Computed properties of Sc2TlBi3 (P-6m2)

This crystal was built from Sc2AlAs3 (P-6m2; itself a randomly generated crystal) by replacing As by Bi, then replacing Al by Tl.

Method
The geometry is from PBE (VASP, 450 eV cutoff) under symmetry constraints. Values from the machine-learned potential PET-OMat-S and r2SCAN+rVV10 (VASP) follow a separate relaxation.

Computing times, on virtual CPUs of a shared server
Method | k-points | One run
PBE (VASP) | 11×11×4 | 2.4 min on 1 CPU
r2SCAN+rVV10 (VASP) | 11×11×4 | 3.1 min on 6 CPUs
PET-OMat-S | n/a | under 1 s on 1 CPU
One run is the wall time to compute the 6-atom cell from scratch, at fixed geometry with those k-points, plus any analysis of its bands, orbitals and charges, which differs between methods.

A machine-learned potential finds that this structure, once disturbed, distorts and gains at least 12 meV per atom. The density of states is a broadened average over interpolated bands, and can be 20% or more from the value at the Fermi level itself.

Structure
The crystal is hexagonal (P-6m2). Its primitive cell in extended XYZ format, in Å:
6
Lattice="4.6419 0 0 -2.3209 4.02 0 0 0 10.0147" pbc="T T T"
Tl 2.321 1.34 5.007
Sc 2.321 1.34 8.299
Sc 2.321 1.34 1.716
Bi 0 2.68 7.043
Bi 0 0 0
Bi 0 2.68 2.972

Properties
Property | PBE | PET-OMat-S | r2SCAN+rVV10
Formation energy (eV/atom) | −0.284 | −0.256 | n/a
Volume per atom (Å³) | 31.15 | 31.28 | 30.07
Bulk modulus (GPa) | n/a | 33 | n/a
Density of states at E_F (states/eV per atom) | 0.68 | n/a | 0.67

It has no band gap in PBE, and the states at the Fermi level are mainly Bi p and Sc d.

Stability
At 0 K, PET-OMat-S finds a vibration that is very soft or unstable.